Relaxed structures from a DFT study of F on O's site in amorphous In-Ga-Zn oxide (In:Ga:Zn = 3:2:1)

They can include metastable forms and reference structures, such as a clean host or a free molecule. Learned potentials proposed many of the starting structures, and made any amorphous part.

A periodic cell (FGa24In36O101Zn12, charge +1), relaxed in r2SCAN:
174
Lattice="13.0718 0 0 0 13.0718 0 0 0 13.0718" pbc="T T T"
In 1.223 6.573 0.005
O 9.002 1.507 0.283
O 3.633 2.726 0.331
O 9.443 6.593 0.348
O 2.235 10.632 0.347
In 2.287 12.731 0.288
In 12.613 2.634 0.393
O 4.467 13.055 0.397
O 10.994 3.869 0.451
Ga 11.062 5.697 0.529
Ga 5.914 8.93 0.469
Zn 9.672 8.486 0.618
O 7.787 9.195 0.655
Zn 9.162 3.385 0.752
O 6.498 6.048 0.902
O 11.735 0.894 1.222
Ga 4.888 1.648 1.178
Ga 2.318 3.712 1.207
Ga 1.088 9.458 1.193
O 2.948 5.532 1.264
Ga 5.523 11.821 1.362
O 7.282 12.299 1.435
O 1.03 7.699 1.739
O 12.681 10.597 1.674
O 0.573 3.244 2.158
O 1.929 0.225 2.282
O 11.559 6.033 2.255
O 5.619 8.895 2.293
O 8.565 3.947 2.518
O 9.816 9.002 2.542
O 4.318 11.309 2.575
In 7.148 5.431 2.775
O 5.174 1.292 2.949
Ga 11.422 0.695 3.025
O 2.968 3.45 2.984
In 7.647 9.083 3.036
O 2.004 9.831 3.009
O 10.318 12.313 3.063
Zn 8.336 12.661 3.064
Ga 3.993 9.398 3.194
In 11.223 10.387 3.214
In 12.615 4.651 3.43
In 3.317 5.64 3.444
In 1.146 11.707 3.369
O 8.277 6.985 3.457
O 11.079 2.466 3.585
In 1.484 1.916 3.667
In 10.484 7.175 3.698
O 3.341 7.68 3.664
Ga 9.29 2.905 3.798
O 5.456 4.792 3.776
In 1.153 7.974 3.876
O 7.731 11.026 3.913
O 8.345 1.33 4.027
O 12.948 0.553 4.102
O 1.212 5.848 4.13
O 12.124 8.554 4.103
In 4.521 2.82 4.275
In 4.284 12.473 4.252
O 12.601 11.176 4.653
O 11.285 5.447 4.832
O 4.401 10.137 4.847
O 3.146 1.322 4.872
O 0.393 3.315 5.05
O 7.261 8.822 5.167
O 2.339 11.789 5.182
O 3.463 4.692 5.403
Zn 7.992 7.117 5.583
O 9.623 3.189 5.671
Ga 7.951 10.522 5.678
In 11.683 2.522 5.805
O 9.864 7.438 5.845
Zn 12.517 9.576 5.874
Zn 2.747 9.937 5.901
Ga 12.619 12.671 5.877
In 5.391 5.317 6.04
O 7.447 5.348 6.018
O 1.269 8.718 6.04
Zn 5.504 9.136 6.034
O 10.866 0.506 6.13
In 8.678 1.251 6.075
In 1.484 4.909 6.068
O 4.954 12.829 6.204
F 5.329 3.024 6.303
O 5.027 7.304 6.342
O 9.676 10.258 6.263
Ga 11.361 6.374 6.44
O 8.016 12.415 6.434
In 2.799 0.132 6.683
O 0.734 0.751 6.74
O 13.006 5.74 7.164
O 11.909 8.18 7.174
O 12.25 11.292 7.164
In 8.727 4.38 7.294
O 6.643 10.411 7.262
Ga 6.296 12.245 7.267
In 10.093 11.939 7.404
O 3.832 9.338 7.506
O 7.995 2.432 7.64
In 9.963 8.699 7.713
O 10.38 5.523 7.827
O 11.949 2.706 7.92
O 2.04 4.015 7.882
Ga 4.125 7.437 7.924
In 0.671 7.859 8.095
O 3.093 1.529 8.201
O 4.834 5.332 8.161
In 0.931 2.238 8.267
In 4.025 3.375 8.296
O 2.46 6.841 8.383
O 8.076 8.055 8.371
O 2.851 12.003 8.498
O 6.584 0.046 8.84
O 9.428 0.177 8.891
Ga 6.972 1.826 9.035
In 11.939 4.769 9.024
Ga 3.664 10.426 8.959
O 10.445 10.492 8.996
Ga 12.263 11.045 9.022
O 8.056 4.958 9.312
In 6.712 9.331 9.264
In 10.865 1.513 9.51
O 5.73 3.085 9.452
O 5.213 7.712 9.471
O 12.246 12.836 9.515
O 0.037 6.535 9.735
Zn 8.852 6.801 9.73
O 0.1 9.586 9.651
Ga 2.979 0.332 9.776
In 1.898 5.37 9.829
In 6.103 5.725 9.815
O 5.273 10.767 9.814
O 10.419 7.858 9.872
Zn 8.085 12.28 9.911
O 10.45 3.522 9.995
O 0.41 3.726 10.044
O 1.319 1.214 10.1
O 2.804 9.335 10.137
O 3.041 3.554 10.459
O 8.03 2.071 10.596
Ga 8.77 3.792 10.61
Zn 9.787 9.603 10.647
O 8.04 10.412 10.645
O 4.497 0.935 10.667
Zn 3.802 7.979 10.947
O 7.443 6.927 11.107
In 12.174 7.936 11.095
Ga 13.062 0.268 11.162
Ga 1.538 2.817 11.306
O 2.807 12.133 11.267
In 1.527 10.323 11.377
In 5.046 12.13 11.421
In 4.811 2.875 11.451
O 11.497 1.285 11.612
O 5.407 4.874 11.56
O 2.717 6.386 11.557
O 7.169 12.745 11.641
O 0.023 11.706 11.963
Ga 7.548 1.351 12.28
O 8.36 4.312 12.293
O 10.808 9.231 12.289
O 12.315 6.292 12.434
O 0.687 8.66 12.377
O 1.042 1.331 12.545
O 4.752 7.941 12.619
Ga 7.826 6.045 12.657
O 1.165 4.007 12.77
In 7.998 11.147 12.827
O 10.002 11.833 12.785
O 5.7 10.695 12.918
Ga 10.48 0.494 13.003
O 6.169 2.244 13.026
In 4.523 5.936 13.034
Zn 11.71 10.825 13.017

A periodic cell (FGa24In36O101Zn12, charge +1), relaxed in HSE06:
174
Lattice="13.0718 0 0 0 13.0718 0 0 0 13.0718" pbc="T T T"
In 1.237 6.634 0.008
O 8.999 1.509 0.252
O 3.631 2.727 0.334
O 9.457 6.577 0.336
O 2.197 10.669 0.35
In 2.296 12.753 0.297
In 12.625 2.622 0.418
O 11.016 3.867 0.449
O 4.465 13.061 0.413
Ga 11.083 5.693 0.529
Ga 5.917 8.949 0.477
Zn 9.659 8.474 0.619
Zn 9.183 3.379 0.75
O 7.785 9.214 0.65
O 6.513 5.996 0.903
O 11.713 0.903 1.218
Ga 4.893 1.66 1.174
Ga 2.321 3.72 1.202
Ga 1.074 9.489 1.206
O 2.958 5.533 1.256
Ga 5.526 11.83 1.368
O 7.284 12.284 1.445
O 1.04 7.73 1.738
O 12.654 10.592 1.655
O 0.569 3.252 2.171
O 1.914 0.224 2.288
O 11.559 6.031 2.257
O 5.631 8.913 2.299
O 8.554 3.92 2.526
O 9.819 8.99 2.552
O 4.347 11.326 2.607
In 7.152 5.41 2.781
O 5.169 1.329 2.945
Ga 11.428 0.681 3.024
O 2.957 3.466 2.985
O 2.005 9.85 3.01
In 7.654 9.072 3.05
O 10.337 12.296 3.066
Zn 8.351 12.636 3.078
Ga 4.001 9.403 3.205
In 11.237 10.38 3.201
In 12.631 4.675 3.43
In 3.313 5.648 3.443
In 1.169 11.718 3.399
O 8.275 6.969 3.451
O 11.063 2.436 3.595
O 3.335 7.682 3.633
In 1.479 1.923 3.668
In 10.494 7.18 3.699
Ga 9.281 2.878 3.802
O 5.454 4.803 3.78
In 1.163 7.985 3.874
O 7.763 10.996 3.926
O 8.344 1.309 4.049
O 12.951 0.562 4.106
O 1.216 5.861 4.129
O 12.132 8.562 4.092
In 4.509 2.84 4.266
In 4.277 12.498 4.259
O 12.614 11.185 4.642
O 11.3 5.466 4.819
O 3.143 1.332 4.861
O 4.394 10.12 4.858
O 0.378 3.321 5.044
O 7.259 8.809 5.172
O 2.361 11.801 5.192
O 3.454 4.718 5.394
Zn 8.009 7.104 5.572
O 9.622 3.179 5.671
Ga 7.951 10.505 5.694
In 11.675 2.517 5.794
O 9.873 7.436 5.844
Zn 12.527 9.574 5.868
Zn 2.752 9.935 5.92
Ga 12.623 12.673 5.879
O 7.426 5.355 6.047
O 1.271 8.713 6.03
Zn 5.501 9.117 6.034
O 10.872 0.505 6.142
In 8.687 1.241 6.086
In 1.478 4.897 6.058
In 5.375 5.324 6.054
O 4.955 12.835 6.194
F 5.311 3.037 6.28
O 9.662 10.251 6.302
Ga 11.363 6.369 6.436
O 4.995 7.299 6.365
O 8.022 12.413 6.434
In 2.812 0.145 6.688
O 0.751 0.741 6.74
O 13.017 5.745 7.152
O 11.909 8.17 7.168
O 12.248 11.29 7.154
In 8.716 4.373 7.287
O 6.632 10.418 7.254
Ga 6.302 12.252 7.25
In 10.107 11.93 7.412
O 3.819 9.34 7.537
O 7.981 2.433 7.623
In 9.979 8.697 7.726
O 10.391 5.481 7.799
O 11.969 2.691 7.903
O 2.031 4.008 7.868
Ga 4.113 7.447 7.951
In 0.656 7.841 8.094
O 3.092 1.538 8.203
O 4.833 5.327 8.175
In 0.939 2.231 8.257
In 4 3.391 8.322
O 2.453 6.86 8.438
O 8.09 8.093 8.395
O 2.874 12.017 8.503
O 6.587 0.058 8.818
O 9.444 0.168 8.885
Ga 6.955 1.837 9.018
In 11.941 4.747 8.999
Ga 3.67 10.439 8.979
O 10.473 10.49 8.998
Ga 12.286 11.039 9.014
O 8.054 4.955 9.306
In 6.71 9.354 9.259
In 10.882 1.496 9.49
O 5.706 3.077 9.451
O 5.228 7.714 9.479
O 12.268 12.842 9.479
O 0.126 9.569 9.614
O 0.011 6.52 9.728
Zn 8.834 6.817 9.741
Ga 2.978 0.339 9.781
In 6.102 5.718 9.821
O 5.285 10.783 9.82
In 1.874 5.379 9.853
O 10.423 7.852 9.87
Zn 8.073 12.298 9.91
O 10.448 3.497 9.96
O 0.409 3.736 10.034
O 1.317 1.224 10.097
O 2.844 9.373 10.195
O 3.023 3.561 10.461
O 8.011 2.074 10.576
Ga 8.777 3.78 10.588
Zn 9.788 9.607 10.637
O 8.041 10.422 10.639
O 4.489 0.936 10.68
Zn 3.817 7.976 10.96
Ga 13.056 0.255 11.148
O 7.439 6.89 11.12
In 12.17 7.927 11.092
Ga 1.519 2.809 11.297
O 2.803 12.148 11.28
In 4.793 2.878 11.449
In 1.524 10.332 11.386
In 5.037 12.136 11.428
O 11.486 1.256 11.587
O 5.371 4.876 11.55
O 2.702 6.396 11.569
O 7.158 12.75 11.647
O 13.048 11.665 11.879
Ga 7.541 1.364 12.261
O 8.384 4.294 12.275
O 10.795 9.211 12.28
O 0.673 8.677 12.369
O 1.021 1.296 12.539
O 12.343 6.307 12.453
O 4.773 7.931 12.64
Ga 7.841 6.014 12.661
O 1.157 3.958 12.773
In 7.993 11.16 12.827
O 9.988 11.834 12.792
O 5.688 10.707 12.925
Ga 10.474 0.494 12.987
O 6.157 2.243 13.005
In 4.541 5.936 13.046
Zn 11.695 10.81 12.992

A periodic cell (FGa24In36O101Zn12, charge -1), relaxed in r2SCAN:
174
Lattice="13.0718 0 0 0 13.0718 0 0 0 13.0718" pbc="T T T"
In 4.548 5.947 0.016
In 2.209 12.667 0.234
O 8.989 1.532 0.252
O 3.598 2.701 0.312
O 2.251 10.563 0.289
O 4.415 12.971 0.302
O 9.453 6.609 0.366
In 12.649 2.656 0.478
O 10.998 3.849 0.469
Ga 5.922 8.944 0.475
Ga 11.052 5.679 0.55
Zn 9.685 8.508 0.589
O 7.799 9.195 0.643
Zn 9.153 3.386 0.801
O 6.54 6.041 0.917
Ga 4.819 1.554 1.082
O 11.728 0.92 1.24
Ga 1.095 9.414 1.153
Ga 2.372 3.698 1.287
O 3.007 5.499 1.326
Ga 5.53 11.857 1.358
O 7.3 12.31 1.366
O 12.692 10.557 1.637
O 1.029 7.654 1.703
O 1.974 0.191 2.226
O 0.666 3.233 2.225
O 11.55 5.975 2.279
O 5.64 8.809 2.294
O 9.83 8.997 2.525
O 4.338 11.208 2.526
O 8.604 3.949 2.575
O 5.165 0.978 2.768
In 7.168 5.427 2.818
In 7.659 9.063 3.025
O 1.999 9.795 2.976
O 10.38 12.282 3.006
Zn 8.41 12.642 2.962
Ga 11.47 0.682 3.062
O 3.137 3.36 3.051
Ga 4.001 9.345 3.17
In 11.259 10.363 3.204
In 1.167 11.693 3.322
In 12.565 4.589 3.5
In 3.359 5.582 3.508
O 8.284 6.996 3.493
O 11.153 2.481 3.59
O 3.339 7.65 3.645
In 1.565 1.911 3.735
In 10.483 7.178 3.7
O 5.462 4.83 3.819
In 1.162 7.916 3.838
O 7.677 11.052 3.809
O 8.476 1.275 3.887
Ga 9.349 2.881 3.865
O 13.046 0.515 4.054
O 1.182 5.794 4.088
O 12.141 8.533 4.087
In 4.847 2.592 4.197
In 4.257 12.374 4.215
O 12.646 11.146 4.602
O 3.245 1.259 4.837
O 4.396 10.108 4.83
O 11.289 5.546 4.869
O 0.358 3.294 5.125
O 7.274 8.889 5.161
O 2.331 11.759 5.183
O 3.393 4.977 5.524
In 7.191 1.501 5.554
Ga 7.889 10.64 5.593
O 9.66 3.254 5.664
Zn 7.952 7.163 5.656
In 11.606 2.443 5.857
O 9.831 7.539 5.857
Zn 12.603 9.565 5.852
Zn 2.732 9.908 5.896
Ga 12.754 12.588 5.901
O 1.302 8.627 6.015
O 11.11 0.409 6.101
In 1.423 4.953 6.091
In 5.368 5.317 6.08
O 7.429 5.38 6.059
Zn 5.511 9.159 6.056
O 9.634 10.485 6.175
O 4.966 12.786 6.193
O 7.825 12.591 6.287
O 5.165 7.332 6.446
Ga 11.293 6.437 6.49
F 5.073 3.161 6.571
In 2.86 0.147 6.675
O 0.827 0.757 6.721
O 12.575 11.167 7.132
In 8.714 4.291 7.249
O 12.953 5.78 7.202
O 11.88 8.229 7.184
In 9.827 12.287 7.209
O 6.677 10.425 7.286
Ga 6.259 12.219 7.337
O 7.773 2.411 7.455
O 3.832 9.336 7.502
In 9.93 8.898 7.604
O 1.972 4.051 7.928
O 10.319 5.543 7.86
O 11.953 2.7 7.964
Ga 4.142 7.415 7.963
In 0.638 7.87 8.097
O 3.085 1.553 8.221
In 0.934 2.228 8.246
O 4.779 5.416 8.257
O 8.102 8.11 8.317
In 3.96 3.441 8.383
O 2.443 6.895 8.426
O 2.901 12.021 8.481
O 10.354 10.648 8.85
O 6.544 0.062 8.876
O 9.366 0.274 8.924
Ga 12.19 11.09 8.912
Ga 6.948 1.862 8.989
In 11.923 4.78 9.024
Ga 3.651 10.421 8.957
O 8.037 4.937 9.28
In 6.721 9.323 9.275
In 10.864 1.536 9.529
O 5.704 3.109 9.49
O 5.218 7.756 9.523
O 12.223 12.849 9.518
Zn 8.911 6.784 9.577
O 0.01 6.568 9.746
O 13.067 9.66 9.709
Ga 2.954 0.35 9.77
In 1.867 5.409 9.847
In 6.117 5.751 9.849
O 10.417 7.932 9.832
O 5.266 10.763 9.807
Zn 8.079 12.303 9.913
O 10.43 3.546 9.999
O 1.295 1.248 10.102
O 0.378 3.786 10.117
O 2.767 9.335 10.123
O 3.015 3.594 10.503
Zn 9.815 9.667 10.549
O 7.998 2.105 10.568
Ga 8.75 3.817 10.614
O 8.047 10.43 10.629
O 4.454 0.947 10.687
Zn 3.772 8.003 10.976
O 7.528 6.913 11.066
In 12.132 7.956 11.099
Ga 13.046 0.304 11.153
O 2.754 12.119 11.217
Ga 1.507 2.869 11.343
In 1.45 10.32 11.335
In 4.804 2.895 11.45
In 5.022 12.127 11.403
O 11.48 1.299 11.61
O 5.415 4.895 11.595
O 2.711 6.396 11.583
O 7.155 12.754 11.623
O 0.082 11.809 12.081
Ga 7.538 1.359 12.25
O 8.378 4.317 12.313
O 10.782 9.291 12.254
O 12.267 6.295 12.429
O 0.659 8.64 12.358
O 1.024 1.399 12.544
O 4.782 7.935 12.612
Ga 7.849 6.061 12.651
O 1.179 4.072 12.849
In 8 11.143 12.792
O 10.002 11.868 12.77
O 5.719 10.691 12.908
Ga 10.48 0.528 13.013
O 6.14 2.216 13.007
Zn 11.703 10.862 13.016
In 1.19 6.495 13.069

A periodic cell (FGa24In36O101Zn12, charge -1), relaxed in HSE06:
174
Lattice="13.0718 0 0 0 13.0718 0 0 0 13.0718" pbc="T T T"
In 4.576 5.955 0.032
O 8.978 1.544 0.228
In 2.169 12.656 0.23
O 3.58 2.704 0.304
O 2.242 10.563 0.293
O 4.386 12.968 0.306
O 9.465 6.612 0.361
In 12.653 2.672 0.501
O 11.016 3.867 0.458
Ga 11.071 5.697 0.524
Ga 5.923 8.973 0.481
Zn 9.679 8.519 0.571
O 7.8 9.225 0.642
Zn 9.174 3.388 0.802
O 6.561 5.994 0.929
Ga 4.798 1.557 1.06
Ga 1.093 9.409 1.149
O 11.703 0.949 1.238
Ga 2.382 3.715 1.293
O 3.067 5.486 1.346
Ga 5.519 11.887 1.371
O 7.295 12.307 1.382
O 12.686 10.537 1.635
O 1.051 7.647 1.69
O 1.927 0.16 2.215
O 0.672 3.233 2.232
O 11.57 5.977 2.257
O 5.652 8.817 2.296
O 9.837 8.989 2.526
O 8.612 3.931 2.589
O 4.361 11.208 2.555
O 5.148 0.975 2.738
In 7.182 5.406 2.83
In 7.667 9.056 3.027
O 2 9.787 2.977
O 10.399 12.268 3.008
Zn 8.421 12.628 2.979
Ga 11.482 0.666 3.057
O 3.137 3.343 3.062
Ga 4.007 9.335 3.175
In 11.271 10.35 3.194
In 1.17 11.67 3.343
In 12.576 4.601 3.489
In 3.389 5.578 3.51
O 8.295 6.985 3.481
O 11.148 2.447 3.607
O 3.34 7.639 3.62
In 1.562 1.883 3.712
In 10.498 7.181 3.671
O 5.478 4.83 3.827
In 1.173 7.892 3.814
O 7.711 11.025 3.819
O 8.468 1.269 3.913
Ga 9.354 2.862 3.88
O 13.048 0.5 4.059
O 1.195 5.775 4.074
O 12.155 8.525 4.071
In 4.841 2.555 4.184
In 4.239 12.348 4.238
O 12.64 11.136 4.609
O 3.231 1.225 4.818
O 11.282 5.557 4.827
O 4.386 10.083 4.838
O 0.343 3.272 5.102
O 7.27 8.875 5.155
O 2.328 11.74 5.198
In 7.161 1.504 5.545
O 3.4 5.005 5.521
Zn 7.975 7.151 5.63
Ga 7.885 10.617 5.602
O 9.682 3.253 5.673
In 11.608 2.417 5.857
O 9.842 7.545 5.861
Zn 12.619 9.553 5.852
Zn 2.736 9.886 5.916
Ga 12.761 12.565 5.923
In 1.438 4.875 6.048
O 1.311 8.582 5.983
O 11.125 0.389 6.145
In 5.372 5.312 6.088
O 7.429 5.38 6.071
Zn 5.511 9.139 6.057
O 9.614 10.484 6.209
O 4.942 12.761 6.194
O 7.807 12.596 6.278
Ga 11.278 6.419 6.459
O 5.158 7.318 6.46
F 5.039 3.176 6.585
In 2.857 0.142 6.682
O 0.835 0.747 6.721
O 12.974 5.763 7.123
In 8.712 4.287 7.244
O 11.89 8.213 7.18
O 12.644 11.143 7.152
In 9.79 12.295 7.207
O 6.663 10.429 7.275
Ga 6.251 12.222 7.326
O 7.747 2.426 7.438
O 3.82 9.326 7.529
In 9.949 8.897 7.621
O 10.354 5.492 7.82
O 1.957 4.032 7.914
In 0.661 7.687 7.935
O 11.98 2.69 7.961
Ga 4.165 7.409 7.987
O 3.083 1.555 8.221
In 0.944 2.208 8.244
O 4.798 5.412 8.27
O 8.111 8.156 8.346
In 3.94 3.454 8.391
O 2.473 6.878 8.465
O 2.915 12.03 8.491
O 10.362 10.668 8.829
O 6.544 0.076 8.853
O 9.369 0.278 8.922
Ga 12.19 11.116 8.918
Ga 6.927 1.876 8.974
In 11.925 4.757 9.011
Ga 3.643 10.423 8.975
O 8.045 4.955 9.279
In 6.716 9.354 9.278
In 10.869 1.527 9.516
O 5.676 3.103 9.489
O 5.237 7.763 9.537
O 12.232 12.877 9.52
Zn 8.88 6.834 9.622
O 13.07 6.57 9.687
Ga 2.949 0.358 9.777
O 10.419 7.952 9.818
O 5.263 10.778 9.816
In 1.857 5.424 9.879
In 6.118 5.747 9.864
O 12.998 9.771 9.864
Zn 8.059 12.328 9.919
O 10.423 3.529 9.964
O 1.296 1.27 10.109
O 0.377 3.827 10.135
O 2.777 9.367 10.168
O 2.999 3.611 10.505
Zn 9.83 9.703 10.541
O 7.975 2.121 10.55
Ga 8.754 3.817 10.596
O 8.048 10.45 10.631
O 4.446 0.947 10.694
Zn 3.775 8.015 10.996
O 7.517 6.889 11.092
In 12.154 7.998 11.052
Ga 13.04 0.332 11.159
O 2.739 12.137 11.228
Ga 1.494 2.9 11.357
In 4.783 2.9 11.442
In 1.432 10.341 11.353
In 5 12.133 11.418
O 11.457 1.297 11.593
O 5.386 4.898 11.592
O 2.698 6.411 11.595
O 7.139 12.769 11.631
O 0.11 11.878 12.146
Ga 7.524 1.382 12.234
O 10.785 9.305 12.244
O 8.402 4.312 12.3
O 12.263 6.329 12.39
O 0.66 8.642 12.364
O 1.001 1.448 12.542
O 4.812 7.93 12.624
Ga 7.865 6.041 12.667
In 7.99 11.171 12.8
O 9.993 11.882 12.781
O 1.178 4.109 12.873
O 5.711 10.713 12.921
Ga 10.471 0.543 13.003
O 6.114 2.217 12.985
In 1.172 6.518 13.05
Zn 11.708 10.874 13.003
